Relaxed crystal structures

Th4CN3 (I4/mmm), relaxed in r2SCAN:
{"group": "I4/mmm", "cell": {"a": 5.225, "c": 10.45}, "sites": [["Th", "4c", 0, 0.5, 0], ["Th", "4e", 0, 0, 0.251], ["C", "2a", 0, 0, 0], ["N", "2b", 0, 0, 0.5], ["N", "4d", 0, 0.5, 0.25]]}

Th2CN (P4/mmm), relaxed in r2SCAN:
{"group": "P4/mmm", "cell": {"a": 3.735, "c": 5.273}, "sites": [["Th", "1c", 0.5, 0.5, 0], ["Th", "1b", 0, 0, 0.5], ["C", "1a", 0, 0, 0], ["N", "1d", 0.5, 0.5, 0.5]]}
